Relaxed crystal structures

PbSe (Cmcm), relaxed in r2SCAN+rVV10:
{"group": "Cmcm", "cell": {"a": 4.276, "b": 11.997, "c": 4.432}, "sites": [["Pb", "4c", 0, 0.1284, 0.25], ["Se", "4c", 0, 0.3624, 0.25]]}

PbSnSe2 (Pmn21), relaxed in r2SCAN+rVV10:
{"group": "Pmn2_1", "cell": {"a": 4.244, "b": 11.822, "c": 4.463}, "sites": [["Pb", "2a", 0, 0.8715, 0.075], ["Se", "2a", 0, 0.1105, 0.0225], ["Sn", "2a", 0, 0.3738, 0.3604], ["Se", "2a", 0, 0.6031, 0.4573]]}

K2Pb2Se3 (I213), relaxed in r2SCAN+rVV10:
{"group": "I2_13", "cell": {"a": 9.441}, "sites": [["K", "8a", 0.0695, 0.0695, 0.0695], ["Pb", "8a", 0.2956, 0.2956, 0.2956], ["Se", "12b", 0.3703, 0, 0.25]]}

Rb2Pb2Se3 (R3), relaxed in r2SCAN+rVV10:
{"group": "R3", "cell": {"a": 13.402, "c": 9.2}, "sites": [["Rb", "3a", 0, 0, 0], ["Rb", "9b", 0.0338, 0.4353, 0.7565], ["Pb", "3a", 0, 0, 0.5805], ["Pb", "9b", 0.0371, 0.6019, 0.2632], ["Se", "9b", 0.1353, 0.7128, 0.8541], ["Se", "9b", 0.1932, 0.4617, 0.4019]]}

K2Pb2Se3 (C2/c), relaxed in r2SCAN+rVV10:
{"group": "C2/c", "cell": {"a": 15.135, "b": 8.301, "c": 8.138, "beta": 109.12}, "sites": [["K", "8f", 0.1156, 0.8872, 0.4896], ["Pb", "8f", 0.1451, 0.4074, 0.432], ["Se", "4e", 0, 0.1959, 0.25], ["Se", "8f", 0.2806, 0.3012, 0.2892]]}

Na2Pb2Se3 (C2/c), relaxed in r2SCAN+rVV10:
{"group": "C2/c", "cell": {"a": 14.456, "b": 8.077, "c": 7.431, "beta": 106.46}, "sites": [["Na", "8f", 0.1246, 0.9101, 0.517], ["Pb", "8f", 0.1363, 0.402, 0.4387], ["Se", "4e", 0, 0.1614, 0.25], ["Se", "8f", 0.2774, 0.3087, 0.2647]]}

KNaPb2Se3 (Cc), relaxed in r2SCAN+rVV10:
{"group": "Cc", "cell": {"a": 14.893, "b": 8.201, "c": 7.737, "beta": 107.97}, "sites": [["K", "4a", 0.12, 0.8819, 0.495], ["Na", "4a", 0.8812, 0.9013, 0.9883], ["Pb", "4a", 0.1554, 0.4031, 0.4427], ["Pb", "4a", 0.8716, 0.4096, 0.064], ["Se", "4a", 1.0055, 0.1863, 0.2743], ["Se", "4a", 0.2957, 0.3124, 0.2808], ["Se", "4a", 0.737, 0.3089, 0.2244]]}

RbNaPb2Se3 (P-1), relaxed in r2SCAN+rVV10:
{"group": "P-1", "cell": {"a": 8.865, "b": 8.03, "c": 7.678, "alpha": 107.4, "beta": 105.67, "gamma": 59.25}, "sites": [["Rb", "2i", 0.2201, 0.9119, 0.4297], ["Na", "2i", 0.9271, 0.7739, 0.9639], ["Pb", "2i", 0.75, 0.5657, 0.4131], ["Pb", "2i", 0.4627, 0.2754, 0.0458], ["Se", "2i", 0.815, 0.193, 0.1744], ["Se", "2i", 0.9964, 0.6129, 0.2966], ["Se", "2i", 0.4372, 0.0492, 0.2442]]}

CsNaPb2Se3 (P-1), relaxed in r2SCAN+rVV10:
{"group": "P-1", "cell": {"a": 9.257, "b": 7.957, "c": 7.736, "alpha": 107.19, "beta": 104.61, "gamma": 55.1}, "sites": [["Cs", "2i", 0.2264, 0.8773, 0.4142], ["Na", "2i", 0.915, 0.7914, 0.9666], ["Pb", "2i", 0.745, 0.5996, 0.4265], ["Pb", "2i", 0.4372, 0.3039, 0.0678], ["Se", "2i", 0.7799, 0.2416, 0.1495], ["Se", "2i", 0.9858, 0.6125, 0.2893], ["Se", "2i", 0.4548, 0.0106, 0.2364]]}

KNaPb2Se3 (P-1), relaxed in r2SCAN+rVV10:
{"group": "P-1", "cell": {"a": 8.627, "b": 7.956, "c": 7.703, "alpha": 106.52, "beta": 105.15, "gamma": 59.94}, "sites": [["K", "2i", 0.2184, 0.9352, 0.4506], ["Na", "2i", 0.9343, 0.7728, 0.9659], ["Pb", "2i", 0.746, 0.5633, 0.4148], ["Pb", "2i", 0.4648, 0.2745, 0.0479], ["Se", "2i", 0.8226, 0.1849, 0.1925], ["Se", "2i", 0.9986, 0.6128, 0.2953], ["Se", "2i", 0.4329, 0.0449, 0.2423]]}

RbNaPb2Se3 (P-1), relaxed in PBEsol:
{"group": "P-1", "cell": {"a": 9.113, "b": 7.723, "c": 7.678, "alpha": 105.34, "beta": 99.49, "gamma": 55.6}, "sites": [["Rb", "2i", 0.2512, 0.861, 0.4647], ["Na", "2i", 0.9045, 0.81, 0.964], ["Pb", "2i", 0.7446, 0.6272, 0.4323], ["Pb", "2i", 0.4105, 0.3367, 0.065], ["Se", "2i", 0.7495, 0.2876, 0.1424], ["Se", "2i", 1.0069, 0.6225, 0.2888], ["Se", "2i", 0.454, -0.0048, 0.2386]]}

RbNaPb2Se3 (P-1), relaxed in r2SCAN:
{"group": "P-1", "cell": {"a": 9.042, "b": 8.176, "c": 7.679, "alpha": 107.12, "beta": 106.89, "gamma": 64.03}, "sites": [["Rb", "2i", 0.2172, 0.9351, 0.4394], ["Na", "2i", 0.9291, 0.7564, 0.9588], ["Pb", "2i", 0.766, 0.5261, 0.4027], ["Pb", "2i", 0.4936, 0.2399, 0.0015], ["Se", "2i", 0.8281, 0.1744, 0.1646], ["Se", "2i", 0.9877, 0.62, 0.299], ["Se", "2i", 0.4174, 0.1012, 0.2444]]}

PbSnSe2 (Pmn21), relaxed in r2SCANh:
{"group": "Pmn2_1", "cell": {"a": 4.236, "b": 12.021, "c": 4.577}, "sites": [["Pb", "2a", 0, 0.8745, 0.08], ["Se", "2a", 0, 0.1085, 0.0081], ["Sn", "2a", 0, 0.3759, 0.3372], ["Se", "2a", 0, 0.5997, 0.4485]]}

RbNaPb2Se3 (C2), relaxed in r2SCAN+rVV10:
{"group": "C2", "cell": {"a": 14.925, "b": 8.452, "c": 7.955, "beta": 108.33}, "sites": [["Rb", "4c", 0.1142, 0.885, 0.2211], ["Na", "4c", 0.1321, 0.1201, 0.786], ["Pb", "4c", 0.1342, 0.4042, 0.2229], ["Pb", "4c", 0.1467, 0.6102, 0.6709], ["Se", "2a", 0, 0.1972, 0], ["Se", "2b", 0, 0.8184, 0.5], ["Se", "4c", 0.2689, 0.3276, 0.0616], ["Se", "4c", 0.2882, 0.6869, 0.5101]]}

RbNaPb2Se3 (P1), relaxed in r2SCAN+rVV10:
{"group": "P1", "cell": {"a": 8.123, "b": 8.292, "c": 8.182, "alpha": 108.11, "beta": 112.94, "gamma": 104.29}, "sites": [["Na", "1a", 0, 0, 0], ["Na", "1a", 0.997, 0.3778, 0.3782], ["Rb", "1a", 0.4458, 0.9463, 0.1982], ["Rb", "1a", 0.238, 0.3946, 0.86], ["Pb", "1a", 0.6436, 0.6363, 0.5355], ["Pb", "1a", 0.423, 0.9385, 0.7047], ["Pb", "1a", 0.7614, 0.4057, 0.857], ["Pb", "1a", 0.9259, 0.8034, 0.3293], ["Se", "1a", 0.1345, 0.5977, 0.214], ["Se", "1a", 0.2175, 0.1381, 0.4355], ["Se", "1a", 0.5988, 0.274, 0.0656], ["Se", "1a", 0.6283, 0.7253, 0.8997], ["Se", "1a", 1.0411, 0.6991, 0.7067], ["Se", "1a", 0.7727, 1.0292, 0.6464]]}
